Relaxed point defects in TbCuW2O8 (P-1)

Each is one defect in a periodic cell, named by the atoms that it adds and removes. Nearby atoms may have rearranged, and its site needn't be the most stable one. Unless it was free, the lattice is the bulk crystal's, which may come from another functional.

One interstitial S atom (Cu8O64STb8W16, charge -1, atomic moments summing to 0.9 μB), loosely relaxed in r2SCAN:
97
Lattice="7.0945 -7.2313 -0.0018 -0.5415 -1.0973 -11.703 10.1492 3.1111 -5.8593" pbc="T T T"
Cu 11.388 -0.51 -17.201
O 15.075 -5.658 -16.34
O 11.84 -2.092 -16.039
W 13.206 -5.349 -15.797
O 13.855 -3.938 -14.896
O 9.999 0.338 -14.62
O 5.971 0.575 -14.627
Tb 6.643 -1.761 -14.372
O 9.149 -2.381 -14.324
Tb 13.646 -1.732 -14.342
W 9.839 -0.956 -13.446
O 4.588 -1.59 -13.248
O 11.607 -1.574 -13.238
O 11.118 -4.273 -13.143
O 15.384 -5.208 -13.032
O 8.453 -5.111 -12.922
O 8.007 -0.602 -12.868
O 6.458 -3.078 -12.505
O 13.522 -3.015 -12.192
Cu 11.794 -5.84 -12.077
Cu 4.761 -5.898 -11.879
O 10.189 -7.042 -11.807
W 4.763 -3.201 -11.826
W 11.76 -3.155 -11.826
O 10.076 0.222 -11.8
W 8.251 -6.262 -11.553
O 2.78 -2.374 -11.628
O 9.811 -2.359 -11.63
W 8.099 0.994 -11.576
Cu 15.193 -3.563 -11.383
Cu 8.207 -3.463 -11.438
O 6.339 0.862 -11.187
O 6.485 -6.344 -11.145
O 4.829 -1.567 -10.573
O 4.182 -4.374 -10.539
O 11.864 -1.545 -10.54
O 11.557 -4.182 -10.375
O 8.743 2.124 -10.264
O 8.997 -5.286 -10.231
O 1.255 -0.637 -10.156
O 8.279 -0.546 -10.152
W 3.022 -1.236 -9.966
W 10.044 -1.178 -9.973
S 6.7 -3.414 -9.879
O 3.741 0.178 -9.085
O 10.713 0.248 -9.092
Tb 6.31 -7.628 -9.036
Tb 6.237 -0.429 -9.016
O 2.863 -2.52 -8.772
O 9.899 -2.468 -8.783
O 13.795 -2.707 -8.749
Tb 10.496 -4.864 -8.487
Tb 10.351 2.454 -8.481
O 12.991 -5.443 -8.446
O 5.831 -5.556 -8.337
O 7.315 -2.261 -8.031
W 6.668 -4.034 -7.626
W 13.643 -3.995 -7.567
O 8.414 -4.738 -7.428
O 7.927 -7.405 -7.279
O 15.427 -4.53 -7.345
O 7.902 0.073 -7.286
O 12.103 -1.003 -7.151
O 4.853 -3.595 -7.083
O 5.144 -0.974 -7.099
O 11.798 -3.66 -7.023
Cu 8.563 -1.841 -6.627
O 10.335 -6.134 -6.356
O 10.264 1.216 -6.316
Cu 1.564 -1.724 -6.247
W 8.572 -6.263 -5.974
O 13.821 -2.827 -5.906
W 8.503 1.098 -5.918
O 6.611 -5.461 -5.787
O 6.839 -2.932 -5.821
W 4.957 -2.08 -5.697
W 11.842 -2.059 -5.725
O 6.498 1.823 -5.746
Cu 4.934 0.61 -5.535
O 10.059 -2.194 -5.446
O 3.185 -2.226 -5.328
O 8.675 -4.669 -4.699
O 8.297 -0.018 -4.557
O 1.258 -0.06 -4.526
O 5.569 -0.966 -4.365
O 5.041 -3.691 -4.28
O 11.977 -3.657 -4.323
W 6.826 -4.277 -4.135
O 7.573 -2.885 -3.257
Tb 3.038 -3.482 -3.18
Tb 9.961 -3.485 -3.207
O 6.678 -5.602 -2.974
O 10.629 -5.797 -2.913
O 2.659 -1.289 -2.601
W 3.388 0.128 -1.739
O 4.63 -3.163 -1.465
O 8.645 -6.703 -1.168

One interstitial S atom (Cu8O64STb8W16, charge +1, atomic moments summing to 0.9 μB), loosely relaxed in r2SCAN:
97
Lattice="7.0945 -7.2313 -0.0018 -0.5415 -1.0973 -11.703 10.1492 3.1111 -5.8593" pbc="T T T"
Cu 11.295 -0.465 -17.123
O 8.002 1.468 -16.35
O 12.037 -2.018 -16.123
W 13.258 -5.381 -15.805
O 13.976 -3.951 -14.957
O 10.044 0.317 -14.664
O 5.992 0.578 -14.597
Tb 6.602 -1.749 -14.443
Tb 13.698 -1.749 -14.367
O 9.22 -2.386 -14.33
W 9.937 -0.966 -13.472
O 11.672 -1.597 -13.273
O 4.577 -1.542 -13.311
O 15.373 -5.33 -13.087
O 11.125 -4.304 -13.125
O 8.426 -5.217 -13.037
O 8.034 -0.765 -12.814
O 6.379 -3.048 -12.426
Cu 11.839 -5.885 -12.15
O 13.565 -3.059 -12.23
O 10.167 -7.043 -11.853
W 4.629 -3.167 -11.924
W 11.811 -3.202 -11.824
O 10.088 0.211 -11.834
W 8.203 -6.318 -11.673
Cu 8.037 -2.625 -11.72
Cu 4.787 -6.012 -11.627
O 2.77 -2.386 -11.638
O 9.893 -2.346 -11.641
W 8.113 0.948 -11.596
Cu 15.176 -3.567 -11.303
O 6.472 -6.682 -11.206
O 6.35 0.812 -11.214
O 4.882 -1.602 -10.593
O 4.581 -4.297 -10.522
O 11.886 -1.566 -10.543
O 11.629 -4.182 -10.356
O 9.168 -5.234 -10.268
S 7.823 -4.301 -10.328
O 8.741 2.088 -10.293
O 8.28 -0.646 -10.182
O 1.332 -0.586 -10.135
W 3.083 -1.211 -9.974
W 10.087 -1.192 -9.955
Tb 6.336 -7.7 -9.061
O 3.805 0.205 -9.107
O 10.724 0.248 -9.098
Tb 6.2 -0.384 -9.036
O 13.846 -2.715 -8.773
O 2.925 -2.517 -8.809
O 9.9 -2.491 -8.791
O 6.691 -2.615 -8.606
Tb 10.345 2.439 -8.517
O 5.891 -5.48 -8.399
O 12.977 -5.416 -8.426
Tb 10.604 -4.843 -8.401
W 6.661 -4.04 -7.563
W 13.689 -3.979 -7.569
O 8.434 -4.669 -7.428
O 15.433 -4.625 -7.383
O 7.908 -7.359 -7.293
O 7.828 -0.073 -7.304
O 12.118 -1.02 -7.189
O 5.116 -1.005 -7.14
O 4.813 -3.682 -6.98
O 11.844 -3.637 -6.995
O 10.339 -6.121 -6.361
O 10.241 1.163 -6.363
Cu 1.522 -1.682 -6.249
Cu 8.485 -1.666 -6.246
W 8.572 -6.236 -5.982
W 8.482 1.02 -5.969
O 6.895 -2.874 -5.934
O 13.866 -2.832 -5.928
O 6.61 -5.443 -5.778
W 4.904 -2.088 -5.74
W 11.909 -2.031 -5.737
O 6.504 1.797 -5.744
Cu 4.899 0.621 -5.48
O 10.146 -2.172 -5.364
O 3.145 -2.2 -5.346
O 8.677 -4.641 -4.717
O 8.29 -0.057 -4.553
O 1.251 -0.039 -4.543
O 5.562 -0.973 -4.417
O 5.082 -3.647 -4.302
O 12.056 -3.615 -4.302
W 6.846 -4.265 -4.129
Tb 10.01 -3.474 -3.251
O 7.574 -2.846 -3.276
Tb 3.043 -3.482 -3.226
O 10.626 -5.8 -3.005
O 6.686 -5.574 -2.969
O 2.664 -1.278 -2.641
W 3.382 0.154 -1.814
O 4.567 -3.132 -1.527
O 8.626 -6.725 -1.225

One interstitial F atom (Cu8FO64Tb8W16, charge -1), loosely relaxed in r2SCAN:
97
Lattice="7.0945 -7.2313 -0.0018 -0.5415 -1.0973 -11.703 10.1492 3.1111 -5.8593" pbc="T T T"
Cu 11.32 -0.462 -17.242
O 8.024 1.509 -16.405
O 12.05 -2.028 -16.111
W 13.297 -5.348 -15.831
O 13.999 -3.922 -14.967
O 10.019 0.371 -14.644
O 6.038 0.589 -14.648
Tb 6.717 -1.743 -14.354
O 9.183 -2.345 -14.316
Tb 13.676 -1.749 -14.343
W 9.902 -0.916 -13.438
O 4.653 -1.621 -13.293
O 11.137 -4.23 -13.19
O 11.675 -1.508 -13.249
O 15.389 -5.145 -13.052
O 8.496 -5.107 -12.864
O 8.025 -0.577 -12.892
O 6.534 -3.071 -12.249
O 13.484 -2.972 -12.167
Cu 11.773 -5.892 -12.076
W 4.78 -3.224 -11.86
O 10.069 0.316 -11.879
W 11.706 -3.144 -11.818
O 3.101 0.136 -11.824
O 2.83 -2.448 -11.672
O 9.88 -2.237 -11.699
W 8.21 -6.348 -11.582
Cu 8.297 -3.431 -11.612
W 8.136 1.018 -11.623
Cu 15.142 -3.51 -11.33
O 6.433 -6.452 -11.236
O 6.371 0.845 -11.229
O 4.876 -1.622 -10.58
O 11.533 -4.351 -10.499
O 4.587 -4.254 -10.41
O 11.793 -1.752 -10.282
O 8.747 2.148 -10.289
O 1.246 -0.804 -10.247
O 8.805 -5.538 -10.113
O 8.282 -0.538 -10.143
W 3.037 -1.295 -10.01
W 10 -1.19 -9.749
F 9.327 -3.234 -9.64
O 10.812 0.382 -9.323
Tb 6.34 -7.675 -9.079
Tb 6.196 -0.414 -9.112
O 3.716 0.134 -9.123
O 6.788 -2.734 -8.765
O 13.861 -2.744 -8.793
O 2.905 -2.57 -8.812
Tb 10.461 -4.911 -8.572
O 6.001 -5.47 -8.452
O 12.932 -5.452 -8.481
Tb 10.351 2.439 -8.519
O 9.796 -1.618 -8.068
W 6.682 -4.032 -7.586
W 13.62 -4.016 -7.609
O 8.455 -4.644 -7.384
O 15.394 -4.63 -7.416
O 7.957 -7.339 -7.305
O 7.712 -0.054 -7.279
O 5.132 -1.055 -7.2
O 11.789 -3.606 -7.086
O 12.194 -0.958 -7.147
O 4.856 -3.69 -7.004
Cu 8.622 -1.828 -6.548
O 10.362 -6.109 -6.379
O 10.196 1.11 -6.436
Cu 1.545 -1.672 -6.196
W 8.598 -6.221 -5.986
O 6.927 -2.84 -5.95
O 13.882 -2.849 -5.96
W 8.432 1.013 -5.995
O 6.632 -5.443 -5.754
O 6.48 1.82 -5.769
W 4.96 -2.071 -5.745
W 11.944 -2.034 -5.729
Cu 4.891 0.61 -5.47
O 3.193 -2.24 -5.362
O 10.197 -2.164 -5.297
O 8.711 -4.63 -4.683
O 8.264 -0.036 -4.574
O 1.292 -0.02 -4.538
O 5.596 -0.943 -4.433
O 5.118 -3.633 -4.305
O 12.073 -3.63 -4.32
W 6.878 -4.261 -4.123
Tb 3.05 -3.502 -3.232
Tb 10.035 -3.438 -3.199
O 7.594 -2.85 -3.234
O 10.687 -5.798 -2.946
O 6.699 -5.544 -2.933
O 2.755 -1.3 -2.659
W 3.446 0.117 -1.785
O 4.691 -3.234 -1.492
O 8.681 -6.755 -1.239
Cu 5.366 -4.791 -0.432

One interstitial F atom (Cu8FO64Tb8W16, charge +1), loosely relaxed in r2SCAN:
97
Lattice="7.0945 -7.2313 -0.0018 -0.5415 -1.0973 -11.703 10.1492 3.1111 -5.8593" pbc="T T T"
Cu 11.342 -0.459 -17.202
O 8.046 1.521 -16.398
O 12.047 -2.034 -16.153
W 13.309 -5.346 -15.813
O 14.009 -3.918 -14.964
O 10.009 0.362 -14.647
O 6.056 0.602 -14.619
Tb 13.683 -1.717 -14.366
O 9.151 -2.356 -14.313
Tb 6.666 -1.717 -14.339
W 9.887 -0.932 -13.462
O 4.589 -1.595 -13.285
O 11.647 -1.552 -13.315
O 11.159 -4.259 -13.163
O 15.426 -5.167 -13.036
O 8.477 -5.107 -12.91
O 8.041 -0.595 -12.816
O 6.445 -3.105 -12.383
O 13.554 -2.974 -12.244
Cu 11.773 -5.852 -12.056
W 4.714 -3.187 -11.882
Cu 8.237 -3.551 -11.797
W 11.793 -3.131 -11.834
O 3.101 0.173 -11.811
O 10.091 0.233 -11.826
O 9.904 -2.368 -11.719
O 2.79 -2.401 -11.635
W 8.133 1.042 -11.582
W 8.24 -6.3 -11.532
Cu 15.146 -3.44 -11.316
O 6.473 -6.373 -11.168
O 6.366 0.919 -11.219
O 4.88 -1.6 -10.571
O 11.823 -1.576 -10.568
O 4.597 -4.254 -10.448
O 11.577 -4.228 -10.435
O 8.812 2.289 -10.363
F 8.074 -2.426 -10.315
O 8.9 -5.27 -10.21
O 1.285 -0.656 -10.176
W 9.926 -1.262 -9.988
W 3.076 -1.228 -9.973
O 8.351 -0.186 -9.969
O 10.756 0.17 -9.172
Tb 6.337 -7.649 -9.05
Tb 6.24 -0.431 -9.068
Tb 13.118 -0.413 -9.084
O 3.749 0.197 -9.1
O 13.805 -2.751 -8.793
O 2.918 -2.519 -8.793
O 9.998 -2.452 -8.708
Tb 10.499 -4.816 -8.5
O 6.648 -2.674 -8.525
Tb 10.371 2.378 -8.547
O 5.947 -5.454 -8.429
O 12.949 -5.461 -8.448
W 13.667 -4.032 -7.599
W 6.641 -4.068 -7.492
O 15.426 -4.668 -7.427
O 8.444 -4.622 -7.384
O 7.96 -7.318 -7.274
O 12.092 -1.017 -7.152
O 7.808 -0.132 -7.225
O 5.116 -1.013 -7.106
O 11.84 -3.671 -7
O 4.798 -3.7 -6.905
O 10.372 -6.088 -6.368
O 10.245 1.133 -6.386
Cu 1.499 -1.671 -6.152
Cu 8.478 -1.714 -6.154
W 8.616 -6.187 -5.965
O 13.898 -2.853 -5.957
W 8.487 1.025 -5.965
O 6.888 -2.868 -5.847
O 6.527 1.803 -5.753
O 6.625 -5.426 -5.735
W 4.923 -2.089 -5.692
W 11.924 -2.082 -5.738
Cu 4.943 0.613 -5.539
O 3.161 -2.194 -5.301
O 10.163 -2.193 -5.328
O 8.687 -4.633 -4.667
O 1.329 -0.049 -4.56
O 8.304 -0.027 -4.534
O 5.584 -0.944 -4.395
O 12.086 -3.635 -4.3
O 5.084 -3.646 -4.229
W 6.849 -4.251 -4.062
Tb 10.049 -3.46 -3.209
O 7.585 -2.848 -3.203
O 10.643 -5.803 -2.946
O 6.704 -5.572 -2.911
O 2.667 -1.306 -2.618
W 3.379 0.125 -1.776
O 4.574 -3.234 -1.433
O 8.651 -6.712 -1.192
Cu 5.34 -4.783 -0.294

One interstitial F atom (Cu8FO64Tb8W16, atomic moments summing to 1 μB), loosely relaxed in r2SCAN:
97
Lattice="7.0945 -7.2313 -0.0018 -0.5415 -1.0973 -11.703 10.1492 3.1111 -5.8593" pbc="T T T"
Cu 11.331 -0.469 -17.192
O 8.048 1.529 -16.402
O 12.051 -2.035 -16.14
W 13.306 -5.348 -15.824
O 14.004 -3.918 -14.969
O 10.011 0.357 -14.649
O 6.051 0.601 -14.628
Tb 13.681 -1.722 -14.35
O 9.144 -2.362 -14.301
Tb 6.671 -1.719 -14.343
W 9.879 -0.928 -13.454
O 4.599 -1.607 -13.28
O 11.638 -1.561 -13.308
O 11.149 -4.259 -13.177
O 15.433 -5.191 -13.062
O 8.472 -5.085 -12.899
O 8.036 -0.601 -12.812
O 6.453 -3.115 -12.372
O 13.551 -2.984 -12.254
Cu 11.801 -5.839 -12.085
W 4.711 -3.207 -11.877
Cu 8.239 -3.522 -11.791
W 11.794 -3.156 -11.837
O 3.113 0.175 -11.814
O 10.087 0.229 -11.824
O 9.898 -2.386 -11.712
O 2.8 -2.407 -11.636
W 8.135 1.064 -11.573
W 8.251 -6.308 -11.535
Cu 15.127 -3.46 -11.312
O 6.485 -6.347 -11.178
O 6.37 0.911 -11.21
O 4.885 -1.601 -10.568
O 11.822 -1.581 -10.572
O 4.584 -4.239 -10.426
O 11.564 -4.225 -10.417
O 8.824 2.286 -10.352
F 8.057 -2.425 -10.316
O 8.893 -5.251 -10.226
O 1.287 -0.656 -10.184
W 9.933 -1.255 -9.991
W 3.084 -1.232 -9.976
O 8.356 -0.19 -9.967
O 10.768 0.169 -9.172
Tb 6.332 -7.647 -9.052
Tb 6.242 -0.429 -9.067
Tb 13.124 -0.417 -9.096
O 3.739 0.201 -9.103
O 13.805 -2.753 -8.791
O 2.916 -2.519 -8.794
O 9.984 -2.451 -8.714
Tb 10.497 -4.814 -8.487
O 6.644 -2.685 -8.531
Tb 10.372 2.379 -8.545
O 5.944 -5.459 -8.422
O 12.943 -5.462 -8.444
W 13.662 -4.03 -7.593
W 6.638 -4.068 -7.482
O 15.423 -4.666 -7.429
O 8.441 -4.629 -7.386
O 7.956 -7.322 -7.287
O 12.105 -1.024 -7.171
O 7.801 -0.121 -7.238
O 5.125 -1.025 -7.13
O 11.834 -3.667 -7.001
O 4.794 -3.701 -6.903
O 10.367 -6.092 -6.368
O 10.246 1.143 -6.394
Cu 1.505 -1.668 -6.161
Cu 8.485 -1.675 -6.157
W 8.61 -6.209 -5.967
O 13.892 -2.851 -5.956
W 8.489 1.017 -5.97
O 6.89 -2.862 -5.852
O 6.526 1.802 -5.756
O 6.627 -5.431 -5.732
W 4.926 -2.071 -5.692
W 11.922 -2.063 -5.736
Cu 4.936 0.607 -5.519
O 3.166 -2.189 -5.3
O 10.161 -2.186 -5.324
O 8.693 -4.636 -4.667
O 1.324 -0.037 -4.534
O 8.297 -0.003 -4.512
O 5.59 -0.946 -4.382
O 12.082 -3.63 -4.305
O 5.087 -3.643 -4.232
W 6.85 -4.257 -4.072
Tb 10.04 -3.457 -3.222
O 7.586 -2.849 -3.212
O 10.648 -5.801 -2.937
O 6.702 -5.569 -2.91
O 2.677 -1.306 -2.611
W 3.395 0.124 -1.771
O 4.582 -3.242 -1.435
O 8.658 -6.707 -1.194
Cu 5.34 -4.8 -0.301

One interstitial B atom (BCu8O64Tb8W16, charge +3), loosely relaxed in r2SCAN:
97
Lattice="7.0945 -7.2313 -0.0018 -0.5415 -1.0973 -11.703 10.1492 3.1111 -5.8593" pbc="T T T"
Cu 11.307 -0.42 -17.15
O 8.08 1.546 -16.411
O 12.101 -1.946 -16.14
W 13.348 -5.282 -15.828
O 14.098 -3.86 -14.971
Tb 16.531 -4.742 -14.842
O 10.001 0.263 -14.606
O 6.061 0.672 -14.628
Tb 6.665 -1.705 -14.384
O 9.076 -2.41 -14.289
Tb 13.52 -1.727 -14.283
W 9.774 -1.006 -13.396
O 11.545 -1.62 -13.229
O 4.626 -1.545 -13.201
O 11.079 -4.312 -13.143
O 8.432 -5.151 -12.989
O 15.403 -5.178 -12.987
O 7.966 -0.589 -12.853
Cu 11.927 -5.86 -12.261
O 6.534 -3 -12.157
O 13.462 -3.026 -12.224
W 4.769 -3.05 -11.912
O 10.179 -6.947 -11.778
W 11.699 -3.195 -11.811
O 10.042 0.21 -11.775
W 8.387 -6.162 -11.566
O 2.804 -2.357 -11.599
O 9.752 -2.379 -11.578
W 8.103 1.01 -11.544
Cu 15.149 -3.502 -11.392
O 6.329 0.854 -11.18
O 6.414 -6.057 -11.097
Cu 7.961 -3.125 -10.748
O 11.847 -1.567 -10.541
O 4.815 -4.368 -10.395
O 11.516 -4.206 -10.362
O 4.841 -1.645 -10.43
O 8.847 -5 -10.292
O 1.252 -0.56 -10.188
O 8.72 2.149 -10.245
B 5.819 -5.255 -10.133
O 8.256 -0.561 -10.131
W 10.041 -1.182 -9.953
W 3.009 -1.216 -9.912
Tb 6.206 -0.343 -9.058
O 3.682 0.222 -9.068
O 10.756 0.253 -9.111
O 7.012 -2.826 -8.917
O 6.178 -5.456 -8.81
O 13.822 -2.722 -8.784
O 2.799 -2.502 -8.736
O 9.868 -2.446 -8.734
Tb 10.332 2.394 -8.496
O 12.924 -5.434 -8.419
Tb 10.542 -4.804 -8.43
W 13.651 -3.997 -7.572
W 6.786 -3.941 -7.556
O 8.457 -4.744 -7.419
O 15.418 -4.636 -7.406
O 7.951 -7.417 -7.253
O 7.819 -0.09 -7.286
O 5.144 -1.107 -7.243
O 12.2 -0.983 -7.196
O 4.928 -3.747 -7.138
O 11.839 -3.619 -6.987
O 10.238 1.158 -6.375
O 10.352 -6.14 -6.306
Cu 8.666 -1.622 -6.34
Cu 1.504 -1.759 -6.222
O 7.008 -2.793 -6.074
W 8.589 -6.284 -5.955
O 13.942 -2.792 -5.97
W 8.473 1.033 -5.97
O 6.631 -5.435 -5.801
W 4.935 -2.085 -5.768
W 11.993 -1.988 -5.739
O 6.523 1.839 -5.74
Cu 4.928 0.619 -5.467
O 3.18 -2.22 -5.413
O 10.224 -2.138 -5.342
O 8.673 -4.652 -4.663
O 5.577 -0.967 -4.468
O 1.262 -0.031 -4.481
O 8.272 0.01 -4.525
O 5.124 -3.653 -4.413
O 12.138 -3.533 -4.282
W 6.87 -4.299 -4.102
Tb 3.049 -3.53 -3.272
Tb 10.066 -3.448 -3.255
O 7.493 -2.83 -3.284
O 10.666 -5.814 -2.905
O 6.606 -5.479 -2.796
O 2.775 -1.313 -2.638
W 3.317 0.13 -1.742
O 4.762 -3.18 -1.416
O 8.634 -6.701 -1.19
Cu 5.474 -5.069 -1.14

One interstitial B atom (BCu8O64Tb8W16, charge +1, atomic moments summing to 1.9 μB), loosely relaxed in r2SCAN:
97
Lattice="7.0945 -7.2313 -0.0018 -0.5415 -1.0973 -11.703 10.1492 3.1111 -5.8593" pbc="T T T"
Cu 11.314 -0.43 -17.145
O 8.088 1.554 -16.39
O 12.114 -1.942 -16.15
W 13.359 -5.269 -15.815
O 14.087 -3.845 -14.946
Tb 16.565 -4.739 -14.832
O 10.046 0.261 -14.619
O 6.062 0.687 -14.618
O 9.122 -2.413 -14.282
Tb 6.642 -1.744 -14.33
Tb 13.561 -1.686 -14.29
W 9.807 -1 -13.403
O 4.586 -1.533 -13.253
O 11.585 -1.599 -13.226
O 11.099 -4.285 -13.14
O 8.46 -5.161 -13.034
O 15.413 -5.177 -12.985
O 7.992 -0.578 -12.873
Cu 11.906 -5.85 -12.247
O 13.497 -3.031 -12.208
O 6.545 -2.94 -12.199
W 4.724 -3.066 -11.954
O 10.173 -6.933 -11.795
W 11.736 -3.182 -11.801
O 10.052 0.209 -11.774
W 8.368 -6.158 -11.584
O 9.775 -2.376 -11.599
O 2.745 -2.298 -11.63
W 8.1 0.997 -11.553
Cu 15.175 -3.517 -11.34
Cu 8.057 -3.413 -11.156
O 6.327 0.844 -11.198
O 6.404 -6.08 -11.138
O 4.839 -1.603 -10.481
O 11.844 -1.568 -10.531
O 4.865 -4.369 -10.378
O 11.543 -4.204 -10.363
O 8.904 -4.999 -10.303
O 8.243 -0.574 -10.15
O 1.263 -0.511 -10.181
O 8.713 2.124 -10.235
B 5.854 -5.262 -10.149
W 10.019 -1.194 -9.958
W 3.031 -1.208 -9.948
Tb 6.201 -0.386 -9.054
O 3.687 0.23 -9.079
O 10.71 0.242 -9.104
O 6.259 -5.497 -8.851
O 6.958 -2.7 -8.769
O 13.821 -2.729 -8.772
O 2.817 -2.51 -8.787
O 9.857 -2.475 -8.768
Tb 10.346 2.427 -8.521
O 12.953 -5.445 -8.41
Tb 10.517 -4.804 -8.423
W 13.659 -4.004 -7.56
W 6.735 -3.942 -7.568
O 8.496 -4.776 -7.399
O 15.433 -4.629 -7.387
O 7.959 -7.461 -7.253
O 7.815 -0.094 -7.253
O 5.136 -1.069 -7.204
O 12.154 -1.011 -7.206
O 4.863 -3.717 -7.068
O 11.841 -3.635 -6.979
O 10.242 1.159 -6.362
O 10.38 -6.171 -6.314
Cu 8.55 -1.648 -6.202
Cu 1.531 -1.74 -6.149
W 8.603 -6.25 -6.012
O 13.943 -2.788 -5.961
W 8.481 1.029 -5.953
O 6.923 -2.833 -5.933
O 6.613 -5.436 -5.808
W 4.944 -2.083 -5.743
W 11.984 -1.995 -5.735
O 6.535 1.846 -5.73
Cu 4.957 0.613 -5.467
O 3.184 -2.24 -5.344
O 10.218 -2.136 -5.332
O 8.679 -4.643 -4.676
O 1.212 0.007 -4.519
O 8.278 0.018 -4.494
O 5.587 -0.963 -4.427
O 5.093 -3.659 -4.336
O 12.141 -3.535 -4.278
W 6.865 -4.276 -4.137
Tb 3.04 -3.505 -3.255
Tb 10.055 -3.465 -3.273
O 7.524 -2.838 -3.273
O 10.648 -5.794 -2.907
O 6.602 -5.487 -2.835
O 2.67 -1.293 -2.638
W 3.306 0.134 -1.751
O 4.641 -3.198 -1.425
O 8.605 -6.672 -1.176
Cu 5.496 -5.035 -1.152

One interstitial B atom (BCu8O64Tb8W16, charge -1, atomic moments summing to 1.9 μB), loosely relaxed in r2SCAN:
97
Lattice="7.0945 -7.2313 -0.0018 -0.5415 -1.0973 -11.703 10.1492 3.1111 -5.8593" pbc="T T T"
Cu 11.327 -0.44 -17.148
O 8.071 1.524 -16.387
O 12.115 -1.98 -16.168
W 13.341 -5.289 -15.823
O 14.066 -3.86 -14.972
O 10.055 0.278 -14.657
O 6.035 0.69 -14.594
O 9.169 -2.403 -14.332
Tb 6.573 -1.73 -14.28
Tb 13.615 -1.682 -14.337
W 9.832 -0.993 -13.446
O 4.521 -1.564 -13.274
O 11.62 -1.569 -13.265
O 11.136 -4.265 -13.154
O 15.439 -5.178 -13.044
O 8.478 -5.127 -13.033
O 8.019 -0.571 -12.913
Cu 11.975 -5.802 -12.289
O 13.535 -2.987 -12.249
O 6.558 -2.921 -12.217
W 4.698 -3.049 -12.016
W 11.771 -3.141 -11.825
O 10.072 0.228 -11.813
O 10.355 -6.936 -11.658
W 8.466 -6.282 -11.695
O 9.807 -2.37 -11.645
O 2.743 -2.298 -11.574
W 8.133 1.01 -11.598
Cu 15.167 -3.52 -11.334
Cu 7.995 -3.599 -11.158
O 6.362 0.842 -11.224
O 6.42 -6.132 -11.087
O 11.869 -1.528 -10.552
O 4.902 -4.354 -10.387
O 11.612 -4.155 -10.38
O 4.864 -1.641 -10.445
O 8.734 2.136 -10.276
B 5.91 -5.234 -10.159
O 8.918 -5.047 -10.248
O 1.321 -0.57 -10.157
O 8.264 -0.563 -10.184
W 10.025 -1.215 -10.005
W 3.077 -1.227 -9.895
Tb 6.441 -7.803 -9.051
Tb 6.221 -0.382 -9.074
O 10.692 0.213 -9.115
O 3.739 0.2 -9.007
O 6.226 -5.478 -8.812
O 13.823 -2.741 -8.777
O 9.858 -2.484 -8.806
O 6.966 -2.655 -8.729
O 2.846 -2.533 -8.729
Tb 10.447 -4.823 -8.542
Tb 10.399 2.375 -8.53
O 12.966 -5.454 -8.444
W 13.648 -4.013 -7.578
W 6.724 -3.92 -7.556
O 8.499 -4.722 -7.365
O 15.417 -4.662 -7.385
O 7.949 -7.401 -7.285
O 7.813 -0.119 -7.271
O 5.164 -1.055 -7.193
O 12.136 -1.024 -7.21
O 4.85 -3.694 -7.049
O 11.823 -3.647 -7.01
O 10.367 -6.151 -6.303
O 10.217 1.071 -6.324
Cu 1.539 -1.698 -6.234
Cu 8.551 -1.662 -6.201
W 8.592 -6.215 -6.01
O 13.916 -2.833 -5.954
W 8.455 1 -5.954
O 6.908 -2.815 -5.902
O 6.597 -5.411 -5.798
W 11.979 -2.033 -5.756
W 4.927 -2.064 -5.738
O 6.507 1.816 -5.717
O 3.159 -2.187 -5.352
Cu 4.904 0.621 -5.42
O 10.21 -2.159 -5.345
O 8.664 -4.63 -4.658
O 1.204 0.014 -4.541
O 8.225 -0.003 -4.49
O 5.562 -0.953 -4.416
O 5.062 -3.622 -4.311
O 12.112 -3.573 -4.282
W 6.839 -4.239 -4.132
Tb 10.042 -3.47 -3.265
O 7.516 -2.812 -3.259
Tb 3.014 -3.36 -3.188
O 10.565 -5.766 -2.854
O 6.582 -5.467 -2.858
O 2.546 -1.282 -2.497
W 3.156 0.298 -1.573
O 4.673 -3.282 -1.403
O 8.333 -6.735 -1.096
Cu 5.668 -5.098 -1.092
